Relaxed crystal structures

Th2RhSi3 (Imm2), relaxed in r2SCAN:
{"group": "Imm2", "cell": {"a": 4.101, "b": 4.234, "c": 14.206}, "sites": [["Th", "2a", 0, 0, 0], ["Th", "2b", 0, 0.5, 0.2521], ["Rh", "2a", 0, 0, 0.5875], ["Si", "2a", 0, 0, 0.4217], ["Si", "2b", 0, 0.5, 0.668], ["Si", "2b", 0, 0.5, 0.8353]]}

Ca2CuSi3 (Imm2), relaxed in r2SCAN:
{"group": "Imm2", "cell": {"a": 3.943, "b": 4.242, "c": 14.159}, "sites": [["Ca", "2a", 0, 0, 0.003], ["Ca", "2b", 0, 0.5, 0.2556], ["Cu", "2a", 0, 0, 0.5906], ["Si", "2a", 0, 0, 0.427], ["Si", "2b", 0, 0.5, 0.667], ["Si", "2b", 0, 0.5, 0.8334]]}

Ca2ZnSi3 (P-6m2), relaxed in r2SCAN:
{"group": "P-6m2", "cell": {"a": 4.088, "c": 8.629}, "sites": [["Ca", "2g", 0, 0, 0.2454], ["Zn", "1c", "1/3", "2/3", 0], ["Si", "1e", "2/3", "1/3", 0], ["Si", "1d", "1/3", "2/3", 0.5], ["Si", "1f", "2/3", "1/3", 0.5]]}

Ca2BeSi3 (P3m1), relaxed in r2SCAN:
{"group": "P3m1", "cell": {"a": 3.935, "c": 8.916}, "sites": [["Ca", "1a", 0, 0, 0.237], ["Ca", "1a", 0, 0, 0.7733], ["Be", "1b", "1/3", "2/3", 0.0081], ["Si", "1c", "2/3", "1/3", 0.0054], ["Si", "1b", "1/3", "2/3", 0.464], ["Si", "1c", "2/3", "1/3", 0.5432]]}

Ca2GaSi3 (P3m1), relaxed in r2SCAN:
{"group": "P3m1", "cell": {"a": 4.031, "c": 8.964}, "sites": [["Ca", "1a", 0, 0, 0.248], ["Ca", "1a", 0, 0, 0.7418], ["Ga", "1b", "1/3", "2/3", 0.0147], ["Si", "1c", "2/3", "1/3", 0.9785], ["Si", "1b", "1/3", "2/3", 0.4669], ["Si", "1c", "2/3", "1/3", 0.522]]}

Sr2GaSi3 (P3m1), relaxed in r2SCAN:
{"group": "P3m1", "cell": {"a": 4.099, "c": 9.665}, "sites": [["Sr", "1a", 0, 0, 0.251], ["Sr", "1a", 0, 0, 0.7454], ["Ga", "1b", "1/3", "2/3", 0.0024], ["Si", "1c", "2/3", "1/3", 0.9954], ["Si", "1b", "1/3", "2/3", 0.4685], ["Si", "1c", "2/3", "1/3", 0.5276]]}

Sr2GaSi3 (P3m1), relaxed in PBEsol:
{"group": "P3m1", "cell": {"a": 4.112, "c": 9.244}, "sites": [["Sr", "1a", 0, 0, 0.253], ["Sr", "1a", 0, 0, 0.7415], ["Ga", "1b", "1/3", "2/3", 0.0047], ["Si", "1c", "2/3", "1/3", 0.9914], ["Si", "1b", "1/3", "2/3", 0.4804], ["Si", "1c", "2/3", "1/3", 0.514]]}

Ba2GaSi3 (P3m1), relaxed in r2SCAN:
{"group": "P3m1", "cell": {"a": 4.153, "c": 10.453}, "sites": [["Ba", "1a", 0, 0, 0.247], ["Ba", "1a", 0, 0, 0.738], ["Ga", "1b", "1/3", "2/3", 0.0003], ["Si", "1c", "2/3", "1/3", 0.9863], ["Si", "1b", "1/3", "2/3", 0.4647], ["Si", "1c", "2/3", "1/3", 0.5209]]}

Ca2GaSi3 (R3m), relaxed in r2SCAN:
{"group": "R3m", "cell": {"a": 3.966, "c": 29.619}, "sites": [["Ca", "3a", 0, 0, 0.0782], ["Ca", "3a", 0, 0, 0.9223], ["Ga", "3a", 0, 0, 0.3424], ["Si", "3a", 0, 0, 0.6583], ["Si", "3a", 0, 0, 0.1829], ["Si", "3a", 0, 0, 0.8174]]}

Y2CuSi3 (Imm2), relaxed in PBEsol:
{"group": "Imm2", "cell": {"a": 3.99, "b": 7.957, "c": 6.866}, "sites": [["Y", "4d", 0, 0.2468, 0], ["Cu", "2a", 0, 0, 0.3292], ["Si", "2a", 0, 0, 0.6544], ["Si", "2b", 0, 0.5, 0.3355], ["Si", "2b", 0, 0.5, 0.6769]]}

Y2ZnSi3 (P-6m2), relaxed in PBEsol:
{"group": "P-6m2", "cell": {"a": 4.052, "c": 7.803}, "sites": [["Y", "2g", 0, 0, 0.2571], ["Zn", "1c", "1/3", "2/3", 0], ["Si", "1e", "2/3", "1/3", 0], ["Si", "1d", "1/3", "2/3", 0.5], ["Si", "1f", "2/3", "1/3", 0.5]]}

Th2CuSi3 (P-6m2), relaxed in PBEsol:
{"group": "P-6m2", "cell": {"a": 4.109, "c": 8.06}, "sites": [["Th", "2g", 0, 0, 0.2533], ["Cu", "1c", "1/3", "2/3", 0], ["Si", "1e", "2/3", "1/3", 0], ["Si", "1d", "1/3", "2/3", 0.5], ["Si", "1f", "2/3", "1/3", 0.5]]}

Th2AgSi3 (P-6m2), relaxed in PBEsol:
{"group": "P-6m2", "cell": {"a": 4.23, "c": 8.033}, "sites": [["Th", "2g", 0, 0, 0.2605], ["Ag", "1c", "1/3", "2/3", 0], ["Si", "1e", "2/3", "1/3", 0], ["Si", "1d", "1/3", "2/3", 0.5], ["Si", "1f", "2/3", "1/3", 0.5]]}

Th2AgSi3 (P-6m2), relaxed in r2SCAN:
{"group": "P-6m2", "cell": {"a": 4.26, "c": 8.161}, "sites": [["Th", "2g", 0, 0, 0.2623], ["Ag", "1c", "1/3", "2/3", 0], ["Si", "1e", "2/3", "1/3", 0], ["Si", "1d", "1/3", "2/3", 0.5], ["Si", "1f", "2/3", "1/3", 0.5]]}

Th2AgSi3 (Imm2), relaxed in r2SCAN:
{"group": "Imm2", "cell": {"a": 4.256, "b": 8.417, "c": 7.165}, "sites": [["Th", "4d", 0, 0.2464, 0], ["Ag", "2a", 0, 0, 0.3372], ["Si", "2a", 0, 0, 0.6778], ["Si", "2b", 0, 0.5, 0.3295], ["Si", "2b", 0, 0.5, 0.6602]]}
